Relaxed point defects in ZnSnN2 (Pna21)

Each is one defect in a periodic cell, named by the atoms that it adds and removes. Nearby atoms may have rearranged, and its site needn't be the most stable one. Unless it was free, the lattice is the bulk crystal's, which may come from another functional.

Ge in place of one N atom (GeN31Sn16Zn16, charge -1), loosely relaxed in r2SCAN:
64
Lattice="-5.8461 -6.7331 5.4736 5.8461 -6.7331 5.4736 -5.8461 6.7331 5.4736" pbc="T T T"
N 0.483 -2.492 2.072
Zn -0.483 -0.86 2.762
N -3.342 -2.543 4.653
N -3.425 -5.863 4.831
N 2.433 -5.902 4.799
N -0.467 -4.192 4.832
N -0.459 -0.855 4.8
N -3.427 0.801 4.843
Sn -5.332 -2.542 5.28
Zn -5.386 -5.855 5.476
Zn 0.498 -5.873 5.481
Zn -2.437 -4.187 5.473
Zn 3.419 -4.219 5.467
Sn 0.536 -2.518 5.508
Sn -2.407 -0.886 5.477
Zn -5.389 0.803 5.49
Zn -2.49 2.504 5.486
Sn -5.332 4.206 5.479
N -5.4 -5.967 7.521
N 0.487 -5.946 7.508
N -2.34 -4.267 7.515
N 3.313 -4.275 7.524
N -2.316 -0.79 7.546
N -5.408 0.943 7.528
N -2.536 2.524 7.522
N -2.505 -7.576 7.564
N 3.428 -7.58 7.557
N 0.503 -2.537 7.575
Ge -5.207 -2.307 7.693
Zn 2.426 -9.261 8.105
Zn -0.535 -7.593 8.115
Zn -3.428 -9.257 8.234
Sn 2.386 -5.953 8.246
Sn -3.465 -5.863 8.213
Sn -0.431 -4.262 8.225
Zn -0.413 -0.828 8.225
Sn -3.469 0.803 8.202
Sn -6.371 2.598 8.24
Sn -6.442 -4.31 8.253
Zn -3.032 -2.559 8.325
Zn -6.531 -0.578 8.317
N -0.495 -7.538 10.134
N -0.518 -10.973 10.163
N -3.378 -9.258 10.283
N -3.406 -5.882 10.282
N -0.46 -4.222 10.291
N -9.243 -2.53 10.258
N -0.449 -0.833 10.264
N -6.386 -4.273 10.368
N -3.312 -2.537 10.364
N -6.367 -0.778 10.354
Sn -5.34 -2.53 10.84
Sn -2.383 -7.563 10.944
Zn -5.349 -5.912 10.95
Zn -2.409 -4.243 10.966
Sn -8.305 -0.833 10.982
Sn -2.38 -0.812 10.972
N -5.387 -2.532 12.94
N -2.54 -7.527 13.017
N -5.379 -5.889 12.98
N -2.442 -4.212 12.995
Sn -6.416 -4.215 13.572
Zn -3.374 -9.271 13.681
Sn -3.479 -5.841 13.707

Ge in place of one N atom (GeN31Sn16Zn16, charge +1), loosely relaxed in r2SCAN:
64
Lattice="-5.8461 -6.7331 5.4736 5.8461 -6.7331 5.4736 -5.8461 6.7331 5.4736" pbc="T T T"
N 0.496 -2.479 2.058
Zn -0.483 -0.842 2.745
N -3.336 -2.55 4.676
N -3.405 -5.88 4.818
N 2.428 -5.892 4.798
N -0.472 -4.201 4.821
N -0.458 -0.855 4.78
N -3.429 0.817 4.829
Sn -5.329 -2.54 5.228
Sn -2.402 -0.868 5.441
Zn -5.37 -5.868 5.458
Zn 0.505 -5.868 5.478
Zn -2.433 -4.198 5.453
Zn 3.422 -4.212 5.454
Sn 0.534 -2.52 5.49
Zn -5.383 0.828 5.46
Zn -2.487 2.509 5.477
Sn -5.338 4.207 5.46
N -5.39 -5.929 7.511
N 0.459 -5.92 7.5
N 3.336 -4.251 7.513
N -2.451 -4.179 7.521
N -2.339 -0.783 7.525
N -5.399 0.937 7.514
N -2.509 2.536 7.511
N -2.477 -7.563 7.563
N 3.412 -7.575 7.567
N 0.494 -2.532 7.56
Ge -5.171 -2.228 7.676
Zn 2.433 -9.262 8.122
Zn -0.517 -7.587 8.128
Zn -3.413 -9.252 8.226
Sn -3.463 -5.876 8.22
Sn 2.377 -5.924 8.234
Sn -0.47 -4.241 8.205
Zn -0.408 -0.83 8.222
Sn -3.45 0.841 8.204
Sn -6.372 2.631 8.229
Sn -6.442 -4.306 8.267
Zn -2.889 -2.467 8.414
Zn -6.531 -0.411 8.412
N -0.506 -10.982 10.17
N -0.486 -7.533 10.156
N -9.247 -2.535 10.246
N -3.379 -9.26 10.274
N -3.404 -5.882 10.287
N -0.48 -4.215 10.271
N -3.332 -2.528 10.346
N -6.354 -0.809 10.339
N -0.464 -0.833 10.256
N -6.373 -4.274 10.367
Sn -2.388 -7.569 10.92
Zn -5.349 -5.927 10.941
Sn -5.34 -2.551 10.891
Zn -2.412 -4.245 10.965
Sn -8.31 -0.853 10.983
Sn -2.385 -0.792 10.988
N -2.42 -7.577 13.017
N -5.351 -5.926 12.973
N -2.445 -4.214 12.989
N -5.378 -2.537 12.972
Sn -6.393 -4.243 13.576
Zn -3.391 -9.275 13.677
Sn -3.448 -5.869 13.696

Ge in place of one N atom (GeN31Sn16Zn16, charge +3), loosely relaxed in r2SCAN:
64
Lattice="-5.8461 -6.7331 5.4736 5.8461 -6.7331 5.4736 -5.8461 6.7331 5.4736" pbc="T T T"
Zn -0.992 -1.219 3.055
N -3.389 -5.82 4.731
N 2.464 -5.852 4.847
N -0.459 -4.183 4.827
N -3.389 -2.483 4.806
N -3.399 0.888 4.827
N -0.486 -0.847 4.873
Sn -5.307 4.068 5.327
Zn -2.43 -4.163 5.448
Zn 0.513 -5.866 5.476
Zn 3.453 -4.196 5.511
Sn -5.321 -2.536 5.515
Sn 0.565 -2.532 5.522
Zn -5.341 0.824 5.493
Zn -2.418 2.552 5.482
Sn -2.46 -0.795 5.562
Ge -5.068 -7.228 7.08
N -3.158 -7.367 7.443
N 3.279 -7.58 7.521
N 0.515 -5.873 7.517
N -2.389 -4.06 7.49
N -5.357 0.859 7.534
N -2.486 2.603 7.529
N -5.4 4.238 7.49
N 0.456 -9.218 7.55
N 3.562 -4.218 7.55
N -5.34 -2.457 7.577
N 0.587 -2.536 7.588
N -2.423 -0.764 7.605
Zn -0.464 -0.869 8.143
Zn 2.373 -9.279 8.245
Sn 2.462 -5.817 8.232
Sn -0.476 -4.201 8.18
Zn -3.397 -2.409 8.222
Zn -6.326 -0.814 8.235
Sn -6.366 2.491 8.241
Zn -3.398 -9.267 8.29
Zn -0.15 -7.531 8.335
Sn -6.184 -4.216 8.293
Sn -3.431 0.91 8.255
Sn -3.519 -5.467 8.436
N -0.473 -0.929 10.213
N -0.48 -10.931 10.268
N -3.356 -9.249 10.287
N -0.444 -7.578 10.272
N -0.518 -4.292 10.254
N -9.197 -2.51 10.252
N -3.402 -2.513 10.26
N -6.333 -0.786 10.31
Zn 0.479 -12.622 10.438
N -3.393 -5.841 10.443
N -6.328 -4.183 10.367
Sn -8.283 -0.773 10.91
Sn -2.415 -0.834 10.924
Sn -2.375 -7.56 10.95
Zn -5.384 -5.864 11.004
Zn -2.42 -4.13 11.005
Sn -5.336 -2.477 10.958
N -2.4 -7.557 13.017
N -2.438 -4.137 13.018
N -5.395 -5.871 13.051
Sn -3.409 -5.862 13.591
Zn -3.277 -9.255 13.677
Sn -6.394 -4.157 13.655

Ge in place of one N atom (GeN31Sn16Zn16, atomic moments summing to 0.7 μB), loosely relaxed in r2SCAN:
64
Lattice="-5.8461 -6.7331 5.4736 5.8461 -6.7331 5.4736 -5.8461 6.7331 5.4736" pbc="T T T"
N 0.492 -2.485 2.069
Zn -0.483 -0.852 2.757
N -3.339 -2.545 4.671
N -3.413 -5.872 4.829
N 2.431 -5.898 4.803
N -0.47 -4.198 4.83
N -0.457 -0.855 4.793
N -3.428 0.81 4.838
Sn -5.332 -2.541 5.247
Zn -5.376 -5.863 5.47
Zn 0.5 -5.872 5.481
Zn -2.434 -4.193 5.469
Zn 3.42 -4.216 5.464
Sn 0.534 -2.52 5.503
Sn -2.403 -0.875 5.463
Zn -5.386 0.818 5.479
Zn -2.489 2.506 5.488
Sn -5.333 4.207 5.474
N -5.393 -5.947 7.52
N 0.468 -5.932 7.507
N 3.322 -4.265 7.523
N -2.398 -4.218 7.526
N -2.325 -0.782 7.538
N -5.399 0.942 7.524
N -2.519 2.531 7.522
N -2.489 -7.57 7.567
N 3.42 -7.578 7.567
N 0.499 -2.535 7.572
Ge -5.197 -2.282 7.687
Zn 2.431 -9.263 8.12
Zn -0.525 -7.591 8.126
Zn -3.419 -9.255 8.234
Sn -3.461 -5.87 8.22
Sn 2.376 -5.94 8.243
Sn -0.455 -4.25 8.218
Zn -0.411 -0.829 8.227
Sn -3.457 0.824 8.207
Sn -6.368 2.614 8.238
Sn -6.449 -4.319 8.269
Zn -2.961 -2.501 8.376
Zn -6.528 -0.485 8.366
N -0.491 -7.534 10.15
N -0.513 -10.98 10.17
N -3.379 -9.26 10.283
N -3.404 -5.881 10.288
N -0.469 -4.217 10.285
N -9.243 -2.532 10.256
N -6.359 -0.797 10.345
N -0.456 -0.833 10.264
N -6.379 -4.275 10.374
N -3.322 -2.533 10.36
Sn -2.387 -7.565 10.935
Sn -5.339 -2.542 10.871
Zn -5.348 -5.921 10.951
Zn -2.409 -4.242 10.971
Sn -8.305 -0.843 10.985
Sn -2.382 -0.803 10.984
N -2.478 -7.551 13.02
N -5.361 -5.908 12.982
N -2.441 -4.213 12.997
N -5.381 -2.535 12.96
Sn -6.401 -4.231 13.579
Zn -3.383 -9.272 13.683
Sn -3.46 -5.855 13.705

Ge in place of one N atom (GeN31Sn16Zn16, charge +2, atomic moments summing to 0.7 μB), loosely relaxed in r2SCAN:
64
Lattice="-5.8461 -6.7331 5.4736 5.8461 -6.7331 5.4736 -5.8461 6.7331 5.4736" pbc="T T T"
N 0.472 -2.48 2.096
Zn -0.489 -0.827 2.777
N -3.342 -2.595 4.616
N -3.43 -5.89 4.82
N 2.433 -5.881 4.815
N -0.486 -4.203 4.834
N -0.51 -0.842 4.84
N -3.432 0.818 4.828
Sn -5.339 -2.51 5.126
Sn -2.48 -0.916 5.416
Zn -5.372 -5.861 5.476
Zn 0.493 -5.864 5.484
Zn -2.445 -4.22 5.46
Zn 3.419 -4.198 5.475
Sn 0.515 -2.522 5.488
Zn -5.397 0.828 5.459
Zn -2.484 2.501 5.464
Sn -5.346 4.187 5.501
N -5.368 -5.906 7.526
N 0.554 -5.921 7.5
N -2.369 -4.297 7.518
N 3.472 -4.177 7.532
Ge -4.947 -1.962 7.534
N -3.055 -1.073 7.476
N -5.467 0.944 7.521
N -2.523 2.471 7.501
N -2.473 -7.627 7.556
N 3.439 -7.559 7.57
N 0.493 -2.555 7.56
Zn 2.428 -9.248 8.082
Zn -0.509 -7.56 8.111
Zn -3.427 -9.288 8.236
Sn -3.43 -5.943 8.229
Sn 2.469 -5.875 8.233
Sn -0.418 -4.289 8.218
Sn -3.543 0.852 8.236
Sn -6.429 2.627 8.25
Sn -6.297 -4.232 8.289
Zn -0.229 -0.89 8.317
Zn -6.585 -0.484 8.405
Zn -2.868 -2.763 8.576
N -0.524 -7.501 10.125
N -0.518 -10.976 10.202
N -3.398 -9.267 10.28
N -3.441 -5.898 10.294
N -0.498 -4.213 10.283
N -9.266 -2.551 10.258
N -0.468 -0.841 10.275
N -6.358 -4.225 10.356
N -3.351 -2.529 10.425
N -6.369 -0.797 10.35
Sn -2.406 -7.574 10.936
Zn -5.376 -5.911 10.95
Sn -5.356 -2.512 10.938
Zn -2.422 -4.287 10.988
Sn -8.328 -0.86 10.977
Sn -2.389 -0.786 10.994
N -2.49 -7.556 13.023
N -5.429 -5.943 12.987
N -2.488 -4.219 12.988
N -5.402 -2.543 13.005
Sn -6.423 -4.241 13.606
Zn -3.373 -9.271 13.693
Sn -3.49 -5.86 13.7
